Relaxed structures: Fm-3m Ir(111) on I4/mcm W5Si3(101)

8 cells of Ir(111) on 1 of W5Si3(101), with [21-3] along [1-1-1]; the film is strained by +2.2% and −0.5% in the plane and −0.3% along its normal. The learned potential PET-MAD placed the film on the substrate, for up to three pairs of terminations. DFT then relaxed up to 6 Å on each side of the interface, with the rest of the substrate held and the rest of the film rigid, and the same atoms of each slab alone.

The slab of I4/mcm W5Si3(101) alone (18 Si and 30 W atoms), relaxed in r2SCAN+rVV10:
48
Lattice="7.2181 0 0 0.8402 7.169 0 0 0 25.6" pbc="T T F"
W 6.858 3.23 6.928
Si 3.027 0.553 7.123
Si 4.474 4.111 7.1
W 0.497 0.773 7.268
Si 1.091 5.264 7.448
W 5.949 6.189 7.426
W 2.231 2.974 7.699
W 5.058 1.725 8.119
W 3.244 5.76 8.7
Si 7.347 2.296 9.3
W 6.099 4.461 9.386
W 7.815 6.931 9.452
Si 3.798 3.392 9.559
W 2.405 1.169 9.695
Si 5.229 6.816 9.9
W 1.455 4.172 10.311
W 5.268 1.801 10.939
Si 2.328 6.331 11.311
W 4.314 4.814 11.591
Si 2.945 2.627 11.727
W 6.986 6.2 11.694
W 0.613 1.516 11.822
Si 6.55 3.673 12.066
W 3.464 0.211 12.47
W 1.577 4.274 13.133
Si 5.71 0.812 13.536
W 4.457 2.999 13.779
Si 2.108 1.865 13.904
W 6.127 5.446 13.937
W 1.615 6.829 13.979
Si 3.562 5.323 14.309
W 6.986 2.694 14.643
W 3.636 0.307 15.294
Si 0.634 4.836 15.771
W 2.628 3.323 15.927
Si 1.24 1.109 16.073
W 6.165 0.059 16.167
W 5.25 4.788 16.244
Si 4.878 2.215 16.38
W 2.683 5.946 16.868
W 7.156 2.748 17.538
W 2.763 1.489 17.974
W 7.027 5.517 18.186
W 4.493 3.752 18.402
Si 0.526 0.375 18.534
Si 1.961 3.963 18.499
W 5.357 1.146 18.632
Si 4.644 6.316 18.565

The strained slab of Fm-3m Ir(111) alone (48 Ir atoms), relaxed in r2SCAN+rVV10:
48
Lattice="7.2181 0 0 0.8402 7.169 0 0 0 24" pbc="T T F"
Ir 3.67 0.595 6.581
Ir 1.069 1.491 6.581
Ir 5.685 2.387 6.581
Ir 3.083 3.283 6.581
Ir 7.7 4.179 6.581
Ir 5.098 5.075 6.581
Ir 2.496 5.972 6.581
Ir 7.113 6.868 6.581
Ir 5.219 0.882 8.721
Ir 2.618 1.778 8.722
Ir 7.235 2.674 8.721
Ir 4.633 3.571 8.722
Ir 2.03 4.467 8.721
Ir 6.647 5.362 8.722
Ir 4.046 6.258 8.721
Ir 1.444 7.155 8.722
Ir 2.146 0.28 10.913
Ir 6.763 1.176 10.913
Ir 4.161 2.072 10.913
Ir 1.559 2.968 10.913
Ir 6.176 3.864 10.913
Ir 3.574 4.761 10.913
Ir 0.972 5.657 10.913
Ir 5.588 6.553 10.913
Ir 3.7 0.562 13.117
Ir 1.098 1.458 13.117
Ir 5.714 2.355 13.117
Ir 3.112 3.251 13.117
Ir 0.511 4.147 13.117
Ir 5.127 5.043 13.117
Ir 2.525 5.939 13.117
Ir 7.142 6.835 13.117
Ir 5.249 0.851 15.308
Ir 2.647 1.747 15.308
Ir 7.263 2.643 15.308
Ir 4.662 3.539 15.308
Ir 2.06 4.436 15.308
Ir 6.676 5.332 15.308
Ir 4.074 6.228 15.308
Ir 1.472 7.124 15.308
Ir 2.178 0.241 17.457
Ir 6.794 1.138 17.457
Ir 4.192 2.034 17.457
Ir 1.59 2.93 17.457
Ir 6.207 3.826 17.457
Ir 3.605 4.722 17.457
Ir 1.003 5.618 17.457
Ir 5.62 6.514 17.457

The interface (48 Ir, 18 Si and 30 W atoms), relaxed in r2SCAN+rVV10:
96
Lattice="7.2181 0 0 0.8402 7.169 0 0 0 38.4" pbc="T T F"
W 3.081 5.732 6.735
Si 3.139 0.839 7.209
W 6.935 3.111 7.253
Si 4.581 3.942 7.506
W 0.652 0.61 7.648
W 5.751 6.215 7.764
Si 0.871 5.255 7.928
W 2.203 3.08 8.035
W 5.118 1.664 8.552
W 3.202 5.76 9.199
Si 7.371 2.312 9.636
W 6.076 4.485 9.774
Si 3.785 3.366 9.943
W 7.827 6.947 9.877
W 2.396 1.173 10.087
Si 5.232 6.829 10.301
W 1.445 4.167 10.719
W 5.266 1.805 11.363
Si 2.301 6.323 11.774
W 4.305 4.8 11.997
Si 2.941 2.616 12.113
W 6.97 6.201 12.113
W 0.613 1.516 12.229
Si 6.55 3.673 12.473
W 3.464 0.211 12.877
W 1.577 4.274 13.539
Si 5.718 0.83 13.938
W 4.44 2.982 14.216
Si 2.106 1.859 14.311
W 6.113 5.467 14.323
W 1.595 6.844 14.416
Si 3.553 5.339 14.686
W 7.016 2.692 15.048
W 3.606 0.333 15.737
Si 0.663 4.831 16.121
W 2.652 3.299 16.351
Si 1.218 1.151 16.529
W 6.161 0.055 16.562
W 5.267 4.743 16.553
Si 4.92 2.163 16.836
W 2.669 5.956 17.282
W 7.058 2.72 18.148
W 2.718 1.571 18.476
W 7.029 5.439 18.577
Si 4.788 6.49 18.601
W 4.539 3.723 18.728
Si 0.325 0.326 18.791
Si 1.962 4.046 18.834
Ir 2.516 5.928 20.434
Ir 3.73 0.544 20.729
Ir 1.083 1.479 20.674
Ir 5.735 2.319 20.652
Ir 3.106 3.172 20.771
Ir 0.488 4.083 20.755
Ir 5.174 5.084 20.753
Ir 7.134 6.861 20.808
Ir 2.058 4.415 22.923
Ir 4.059 6.202 22.934
Ir 1.487 7.097 22.93
Ir 5.237 0.85 22.959
Ir 2.648 1.704 22.974
Ir 7.253 2.61 22.977
Ir 4.665 3.528 22.964
Ir 6.693 5.307 22.989
Ir 2.171 0.221 25.142
Ir 6.795 1.113 25.136
Ir 4.186 2.026 25.145
Ir 1.588 2.922 25.128
Ir 6.203 3.819 25.145
Ir 3.598 4.711 25.13
Ir 1.01 5.608 25.14
Ir 5.608 6.504 25.139
Ir 3.721 0.519 27.341
Ir 1.119 1.415 27.341
Ir 5.736 2.312 27.341
Ir 3.134 3.208 27.341
Ir 0.532 4.104 27.341
Ir 5.149 5 27.341
Ir 2.547 5.896 27.341
Ir 7.163 6.792 27.341
Ir 5.27 0.808 29.532
Ir 2.668 1.704 29.532
Ir 7.285 2.6 29.532
Ir 4.683 3.496 29.532
Ir 2.081 4.392 29.532
Ir 6.698 5.289 29.532
Ir 4.096 6.185 29.532
Ir 1.494 7.081 29.532
Ir 2.199 0.198 31.681
Ir 6.816 1.095 31.681
Ir 4.214 1.991 31.681
Ir 1.612 2.887 31.681
Ir 6.228 3.783 31.681
Ir 3.627 4.679 31.681
Ir 1.025 5.575 31.681
Ir 5.641 6.471 31.681

The slab of I4/mcm W5Si3(101) alone (18 Si and 30 W atoms), relaxed in r2SCAN+rVV10:
48
Lattice="7.2181 0 0 0.8402 7.169 0 0 0 25.6" pbc="T T F"
W 3.081 5.732 6.673
Si 3.139 0.839 7.147
W 6.935 3.111 7.191
Si 4.581 3.942 7.445
W 0.652 0.61 7.586
W 5.751 6.215 7.702
Si 0.871 5.255 7.866
W 2.203 3.08 7.973
W 5.118 1.664 8.49
W 3.202 5.76 9.137
Si 7.371 2.312 9.575
W 6.076 4.485 9.712
W 7.827 6.947 9.815
Si 3.785 3.366 9.881
W 2.396 1.173 10.025
Si 5.232 6.829 10.239
W 1.445 4.167 10.657
W 5.266 1.805 11.302
Si 2.301 6.323 11.712
W 4.305 4.8 11.935
Si 2.941 2.616 12.051
W 6.97 6.201 12.051
W 0.613 1.516 12.167
Si 6.55 3.673 12.411
W 3.464 0.211 12.815
W 1.577 4.274 13.477
Si 5.717 0.825 13.887
Si 2.114 1.871 14.242
W 4.443 2.987 14.159
W 6.118 5.461 14.263
W 1.609 6.839 14.345
Si 3.576 5.368 14.602
W 7.009 2.713 14.963
W 3.619 0.386 15.737
Si 0.655 4.849 16.059
W 2.638 3.331 16.279
Si 1.208 1.11 16.424
W 6.142 0.055 16.502
W 5.237 4.77 16.525
Si 4.929 2.201 16.907
W 2.658 5.955 17.2
W 7.218 2.839 17.79
W 2.7 1.681 18.285
Si 4.883 6.663 18.399
W 7.095 5.411 18.49
Si 0.327 0.432 18.741
W 4.452 3.829 18.668
Si 1.965 4.064 18.923

The interface (48 Ir, 18 Si and 30 W atoms), relaxed in r2SCAN+rVV10:
96
Lattice="7.2181 0 0 0.8402 7.169 0 0 0 38.4" pbc="T T F"
Si 3.078 0.499 6.752
Si 4.639 4.054 6.943
W 0.588 0.555 7.063
W 5.978 6.251 7.165
Si 0.989 5.045 7.333
W 2.308 2.836 7.395
W 5.044 1.658 7.898
W 3.222 5.75 8.381
Si 7.35 2.299 8.831
W 6.102 4.467 9.149
W 7.861 6.914 9.218
Si 3.804 3.4 9.253
W 2.43 1.165 9.402
Si 5.218 6.803 9.6
W 1.445 4.147 9.985
W 5.262 1.792 10.639
Si 2.323 6.306 11.059
W 4.307 4.805 11.302
Si 2.943 2.622 11.43
W 6.973 6.207 11.42
W 0.613 1.514 11.506
Si 6.55 3.673 11.776
W 3.464 0.211 12.18
W 1.577 4.274 12.842
Si 5.71 0.812 13.246
W 4.428 2.969 13.491
Si 2.1 1.869 13.607
W 6.13 5.453 13.607
W 1.592 6.858 13.693
Si 3.6 5.338 13.927
W 6.991 2.679 14.298
W 3.633 0.338 15.029
Si 0.598 4.815 15.471
W 2.638 3.311 15.63
Si 1.234 1.149 15.82
W 6.171 0.043 15.899
W 5.274 4.667 15.877
Si 4.852 2.194 16.187
W 2.656 5.916 16.317
W 7.121 2.845 17.204
Si 4.94 6.458 17.613
W 2.759 1.45 17.811
W 7.289 5.46 18.14
Si 0.465 0.587 18.304
W 4.371 3.87 18.255
W 5.392 1.241 18.552
Si 1.816 3.637 18.637
W 2.77 5.918 18.878
Ir 6.205 3.449 20.134
Ir 5.582 6.179 20.155
Ir 6.732 0.84 20.749
Ir 4.119 1.735 20.689
Ir 1.545 2.617 20.735
Ir 0.883 5.304 20.713
Ir 3.649 4.361 20.78
Ir 2.138 0.092 20.87
Ir 3.709 0.25 22.926
Ir 5.686 2.069 22.89
Ir 0.485 3.834 22.91
Ir 5.11 4.736 22.894
Ir 2.499 5.665 22.932
Ir 7.114 6.499 22.898
Ir 1.016 1.173 23.02
Ir 3.065 2.966 22.961
Ir 5.221 0.548 25.099
Ir 2.622 1.442 25.126
Ir 7.204 2.37 25.132
Ir 4.626 3.247 25.092
Ir 2.024 4.146 25.114
Ir 6.637 5.027 25.111
Ir 4.053 5.933 25.101
Ir 1.422 6.825 25.125
Ir 6.76 0.839 27.313
Ir 4.158 1.735 27.313
Ir 1.556 2.631 27.313
Ir 6.172 3.527 27.313
Ir 3.571 4.423 27.313
Ir 0.969 5.319 27.313
Ir 5.585 6.216 27.313
Ir 2.983 7.112 27.313
Ir 3.692 0.231 29.505
Ir 1.091 1.127 29.505
Ir 5.707 2.024 29.505
Ir 3.105 2.92 29.505
Ir 0.503 3.816 29.505
Ir 5.12 4.712 29.505
Ir 2.518 5.608 29.505
Ir 7.134 6.504 29.505
Ir 5.238 0.518 31.653
Ir 2.636 1.414 31.653
Ir 7.252 2.31 31.653
Ir 4.65 3.206 31.653
Ir 2.049 4.102 31.653
Ir 6.665 4.999 31.653
Ir 4.063 5.895 31.653
Ir 1.461 6.791 31.653

The slab of I4/mcm W5Si3(101) alone (18 Si and 30 W atoms), relaxed in r2SCAN+rVV10:
48
Lattice="7.2181 0 0 0.8402 7.169 0 0 0 25.6" pbc="T T F"
Si 3.078 0.499 6.684
Si 4.639 4.054 6.875
W 0.588 0.555 6.995
W 5.978 6.251 7.097
W 2.308 2.836 7.327
Si 0.989 5.045 7.265
W 5.044 1.658 7.83
W 3.222 5.75 8.313
Si 7.35 2.299 8.763
W 6.102 4.467 9.081
Si 3.804 3.4 9.185
W 7.861 6.914 9.15
W 2.43 1.165 9.334
Si 5.218 6.803 9.532
W 1.445 4.147 9.917
W 5.262 1.792 10.571
Si 2.323 6.306 10.991
W 4.307 4.805 11.234
W 0.613 1.514 11.438
Si 2.943 2.622 11.362
W 6.973 6.207 11.352
Si 6.55 3.673 11.709
W 3.464 0.211 12.113
W 1.577 4.274 12.775
Si 5.71 0.812 13.179
W 4.428 2.969 13.423
Si 2.1 1.869 13.539
W 6.13 5.453 13.539
W 1.595 6.84 13.646
Si 3.586 5.328 13.9
W 6.988 2.693 14.244
W 3.63 0.314 14.948
Si 0.637 4.822 15.376
W 2.644 3.296 15.571
Si 1.256 1.119 15.736
W 6.177 0.029 15.845
W 5.26 4.739 15.837
Si 4.879 2.191 16.035
W 2.721 5.884 16.464
W 7.129 2.8 17.11
W 2.831 1.341 17.665
W 7.298 5.447 17.863
W 4.34 3.812 18.041
Si 4.958 6.299 18.069
Si 0.458 0.568 18.227
W 5.327 1.292 18.372
Si 1.859 3.616 18.431
W 2.678 5.887 18.949
